Relaxed structures: P-3m1 CaMg2As2(10-11) on Fm-3m LiH(100)

2 cells of CaMg2As2(10-11) on 9 of LiH(100), with [2-1-1-3] along [011]; the film is strained by +4.6% and −1.6% in the plane and −0.6% along its normal. The learned potential PET-MAD placed the film on the substrate, for up to three pairs of terminations. DFT then relaxed up to 6 Å on each side of the interface, with the rest of the substrate held and the rest of the film rigid, and the same atoms of each slab alone.

The interface (24 As, 12 Ca, 81 H, 81 Li and 24 Mg atoms), relaxed in r2SCAN+rVV10:
222
Lattice="-8.4661 0 0 -2.822 -8.4661 0 0 0 50.4" pbc="T T F"
H -9.877 -7.054 7.154
H -7.055 -7.054 7.154
H -4.233 -7.054 7.154
Li -8.467 -5.646 7.217
Li -5.645 -5.646 7.217
Li -2.823 -5.646 7.217
H -7.055 -4.232 7.154
H -4.233 -4.232 7.154
H -1.411 -4.232 7.154
Li -8.467 -2.823 7.217
Li -5.645 -2.823 7.217
Li -2.823 -2.823 7.217
H -7.055 -1.41 7.154
H -4.233 -1.41 7.154
H -1.411 -1.41 7.154
Li -5.645 -0.001 7.217
Li -2.823 -0.001 7.217
Li -0.001 -0.001 7.217
Li -9.879 -7.054 9.137
Li -7.057 -7.054 9.137
Li -4.235 -7.054 9.137
H -8.465 -5.643 9.141
H -5.643 -5.643 9.141
H -2.821 -5.643 9.141
Li -7.057 -4.232 9.137
Li -4.235 -4.232 9.137
Li -1.413 -4.232 9.137
H -8.465 -2.821 9.141
H -5.643 -2.821 9.141
H -2.821 -2.821 9.141
Li -7.057 -1.41 9.137
Li -4.235 -1.41 9.137
Li -1.413 -1.41 9.137
H -8.465 0.001 9.141
H -5.643 0.001 9.141
H -2.821 0.001 9.141
H -9.877 -7.055 11.119
H -7.055 -7.055 11.119
H -4.233 -7.055 11.119
Li -8.466 -5.644 11.119
Li -5.644 -5.644 11.119
Li -2.822 -5.644 11.119
H -7.055 -4.233 11.119
H -4.233 -4.233 11.119
H -1.411 -4.233 11.119
Li -8.466 -2.822 11.119
Li -5.644 -2.822 11.119
Li -2.822 -2.822 11.119
H -7.055 -1.411 11.119
H -4.233 -1.411 11.119
H -1.411 -1.411 11.119
Li -5.644 0 11.119
Li -2.822 0 11.119
Li 0 0 11.119
Li -9.877 -7.055 13.115
Li -7.055 -7.055 13.115
Li -4.233 -7.055 13.115
H -8.466 -5.644 13.115
H -5.644 -5.644 13.115
H -2.822 -5.644 13.115
Li -7.055 -4.233 13.115
Li -4.233 -4.233 13.115
Li -1.411 -4.233 13.115
H -8.466 -2.822 13.115
H -5.644 -2.822 13.115
H -2.822 -2.822 13.115
Li -7.055 -1.411 13.115
Li -4.233 -1.411 13.115
Li -1.411 -1.411 13.115
H -5.644 0 13.115
H -2.822 0 13.115
H 0 0 13.115
H -9.877 -7.055 15.11
H -7.055 -7.055 15.11
H -4.233 -7.055 15.11
Li -8.466 -5.644 15.11
Li -5.644 -5.644 15.11
Li -2.822 -5.644 15.11
H -7.055 -4.233 15.11
H -4.233 -4.233 15.11
H -1.411 -4.233 15.11
Li -8.466 -2.822 15.11
Li -5.644 -2.822 15.11
Li -2.822 -2.822 15.11
H -7.055 -1.411 15.11
H -4.233 -1.411 15.11
H -1.411 -1.411 15.11
Li -5.644 0 15.11
Li -2.822 0 15.11
Li 0 0 15.11
Li -9.877 -7.055 17.106
Li -7.055 -7.055 17.106
Li -4.233 -7.055 17.106
H -8.466 -5.644 17.106
H -5.644 -5.644 17.106
H -2.822 -5.644 17.106
Li -7.055 -4.233 17.106
Li -4.233 -4.233 17.106
Li -1.411 -4.233 17.106
H -8.466 -2.822 17.106
H -5.644 -2.822 17.106
H -2.822 -2.822 17.106
Li -7.055 -1.411 17.106
Li -4.233 -1.411 17.106
Li -1.411 -1.411 17.106
H -5.644 0 17.106
H -2.822 0 17.106
H 0 0 17.106
Li -5.636 -8.464 19.082
H -9.871 -7.054 19.076
H -7.047 -7.055 19.085
H -4.235 -7.064 19.086
Li -8.468 -5.635 19.085
Li -5.626 -5.644 19.086
Li -2.819 -5.636 19.086
H -7.046 -4.222 19.096
H -4.228 -4.215 19.098
H -1.409 -4.218 19.096
Li -8.465 -2.816 19.089
Li -5.647 -2.809 19.089
Li -2.813 -2.82 19.089
H -7.053 -1.424 19.09
H -4.228 -1.412 19.11
H -1.419 -1.419 19.101
Li -8.462 -0.02 19.087
Li -5.653 -0.007 19.082
Li -9.91 -7.069 21.011
Li -7.033 -7.025 21.039
H -2.805 -5.65 21.007
H -5.64 -5.623 21.044
Li -7.052 -4.216 21.025
H -8.474 -0.041 21.04
H -5.644 -0.011 21.02
Li -4.193 -7.139 21.074
H -8.445 -5.599 21.067
Li -9.838 -4.185 21.112
Li -4.219 -4.196 21.079
H -8.465 -2.828 21.115
Li -4.212 -1.386 21.053
Li -1.401 -1.413 21.078
H -2.806 -0.03 21.136
H -5.639 -2.808 21.158
H -2.818 -2.764 21.174
Li -7.122 -1.445 21.158
Li -8.543 -8.326 22.809
Li -2.788 -5.679 22.83
H -7.095 -6.983 22.893
Li -5.53 -5.735 22.922
H -4.128 -7.053 23.02
H -9.866 -7.023 22.962
H -9.876 -4.284 23.049
H -4.187 -4.307 22.955
Li -8.507 -5.691 23.06
H -7.079 -1.459 23.12
Li -5.592 -2.801 23.207
Li -5.671 -8.29 23.305
Li -2.83 -3.005 23.372
H -4.464 -1.059 23.444
Li -11.133 -8.406 23.539
H -6.881 -4.363 23.48
Li -8.512 -2.902 23.537
H -1.512 -1.476 23.803
Mg -6.513 -4.735 25.385
Mg -4.947 -0.63 25.351
As -5.902 -7.241 25.929
As -4.491 -3.098 25.968
As -10.159 -8.331 26.345
Ca -3.107 -5.703 26.342
Ca -1.633 -1.411 26.26
As -8.807 -4.064 26.433
Mg -8.272 -6.583 27.162
Mg -6.853 -2.336 27.208
Mg -5.487 -7.318 28.528
Mg -4.054 -3.082 28.545
As -3.525 -5.583 29.245
As -2.108 -1.337 29.232
Ca -10.57 -8.228 29.483
Ca -9.157 -3.989 29.485
As -7.789 -6.651 29.785
As -6.365 -2.413 29.806
Mg -5.839 -4.908 30.491
Mg -4.428 -0.675 30.491
Mg -3.061 -5.645 31.824
Mg -1.65 -1.412 31.824
As -10.992 -8.132 32.526
As -9.581 -3.899 32.526
Ca -8.187 -6.569 32.805
Ca -6.776 -2.336 32.805
As -5.381 -5.002 33.087
As -3.97 -0.769 33.087
Mg -4.849 -7.487 33.791
Mg -3.438 -3.254 33.791
Mg -10.537 -8.224 35.124
Mg -9.126 -3.991 35.124
As -8.59 -6.478 35.826
As -7.179 -2.245 35.826
Ca -5.785 -4.915 36.105
Ca -4.374 -0.682 36.105
As -4.391 -7.581 36.388
As -2.98 -3.348 36.388
Mg -2.447 -5.833 37.092
Mg -1.036 -1.6 37.092
Mg -8.135 -6.57 38.425
Mg -6.724 -2.337 38.425
As -6.193 -4.831 39.086
As -4.782 -0.598 39.086
Ca -4.809 -7.489 39.404
Ca -3.398 -3.256 39.404
As -1.973 -5.904 39.696
As -0.562 -1.671 39.696
Mg -9.887 -8.398 40.399
Mg -8.476 -4.164 40.399
Mg -5.67 -4.924 41.665
Mg -4.259 -0.691 41.665
As -5.189 -7.402 42.448
As -3.778 -3.169 42.448
Ca -2.444 -5.804 42.635
Ca -1.033 -1.571 42.635
As -9.46 -8.442 43.016
As -8.049 -4.209 43.016
Mg -7.52 -6.708 43.388
Mg -6.109 -2.475 43.388

The strained slab of P-3m1 CaMg2As2(10-11) alone (24 As, 12 Ca and 24 Mg atoms), relaxed in r2SCAN+rVV10:
60
Lattice="-8.4661 0 0 -2.822 -8.4661 0 0 0 32" pbc="T T F"
Mg -6.445 -4.753 7.059
Mg -5.032 -0.521 7.061
As -5.908 -7.253 7.428
As -4.498 -3.021 7.427
Ca -3.046 -5.645 7.84
Ca -1.629 -1.408 7.84
As -10.185 -8.291 7.987
As -8.775 -4.057 7.987
Mg -8.285 -6.541 8.775
Mg -6.872 -2.309 8.775
Mg -5.476 -7.29 10.055
Mg -4.064 -3.057 10.054
As -3.518 -5.551 10.767
As -2.107 -1.317 10.767
Ca -10.561 -8.203 11.049
Ca -9.15 -3.969 11.049
As -7.764 -6.628 11.359
As -6.353 -2.395 11.359
Mg -5.825 -4.887 12.037
Mg -4.414 -0.654 12.037
Mg -3.046 -5.623 13.37
Mg -1.635 -1.39 13.37
As -10.977 -8.11 14.072
As -9.566 -3.877 14.072
Ca -8.172 -6.548 14.351
Ca -6.761 -2.315 14.351
As -5.367 -4.981 14.633
As -3.956 -0.748 14.633
Mg -4.834 -7.466 15.338
Mg -3.423 -3.233 15.338
Mg -10.522 -8.203 16.67
Mg -9.111 -3.97 16.67
As -8.576 -6.457 17.372
As -7.165 -2.223 17.372
Ca -5.771 -4.894 17.651
Ca -4.36 -0.661 17.651
As -4.376 -7.56 17.934
As -2.965 -3.327 17.934
Mg -2.432 -5.812 18.638
Mg -1.021 -1.579 18.638
Mg -8.12 -6.549 19.971
Mg -6.709 -2.316 19.971
As -6.178 -4.81 20.632
As -4.767 -0.577 20.632
Ca -4.794 -7.468 20.95
Ca -3.383 -3.235 20.95
As -10.424 -5.883 21.242
As -9.013 -1.65 21.242
Mg -9.872 -8.376 21.945
Mg -8.461 -4.143 21.945
Mg -5.656 -4.903 23.211
Mg -4.245 -0.67 23.211
As -5.174 -7.38 23.994
As -3.763 -3.147 23.994
Ca -2.429 -5.783 24.181
Ca -1.018 -1.55 24.181
As -9.446 -8.421 24.562
As -8.035 -4.188 24.562
Mg -7.505 -6.687 24.934
Mg -6.094 -2.454 24.934
